Relaxed surfaces of Bi2S2Se (P21/m)

Miller indices refer to the conventional cell with roughly a = 7.5 Å, b = 4.0 Å, c = 9.5 Å, beta = 94.0°. A slab's termination, or an adsorbate's site, needn't be the most stable one. Unless it was free, the lattice is the bulk crystal's, which may come from another functional.

A (100) slab (8 Bi, 8 S and 4 Se atoms), relaxed in r2SCAN+D4:
20
Lattice="4.0505 0 0 0 9.8886 0 0 0 27.9664" pbc="T T F"
Se 3.038 6.265 7.226
Bi 1.013 4.795 8.456
S 1.013 9.783 8.678
Bi 3.038 8.197 9.551
S 3.038 3.068 9.989
S 1.013 6.254 10.605
Bi 1.013 1.2 11.07
S 3.038 9.501 11.963
Bi 3.038 4.634 12.149
Se 1.013 3.164 13.455
Se 3.038 6.725 14.511
Bi 1.013 5.255 15.817
S 1.013 0.387 16.003
Bi 3.038 8.689 16.897
S 3.038 3.635 17.361
S 1.013 6.821 17.977
Bi 1.013 1.692 18.416
S 3.038 0.105 19.288
Bi 3.038 5.093 19.51
Se 1.013 3.624 20.74

A (20-1) slab (12 Bi, 12 S and 6 Se atoms), relaxed in r2SCAN+D4 with the first 10 atoms held:
30
Lattice="4.0505 0 0 0 20.6096 0 0 0 24.3928" pbc="T T F"
S 1.013 11.007 10.724
Bi 3.038 9.192 11.016
S 1.013 7.079 11.362
Se 3.038 17.433 11.562
Bi 3.038 5.05 12.166
Bi 1.013 15.56 12.226
Se 1.013 3.176 12.831
S 3.038 13.531 13.031
Bi 1.013 11.418 13.377
S 3.038 9.603 13.669
S 1.013 1.679 7.234
Bi 3.038 20.308 7.597
S 1.013 18.441 8.012
Se 3.038 8.204 8.128
Bi 1.013 6.426 8.794
Bi 3.038 16.512 8.919
Se 1.013 14.634 9.405
S 3.038 4.252 9.551
Bi 1.013 2.149 9.732
S 3.038 0.292 10.104
S 1.013 20.317 14.289
Bi 3.038 18.46 14.661
S 1.013 16.358 14.842
Se 3.038 5.975 14.988
Bi 1.013 4.097 15.473
Bi 3.038 14.184 15.598
Se 1.013 12.406 16.265
S 3.038 2.169 16.38
Bi 1.013 0.302 16.796
S 3.038 18.93 17.159
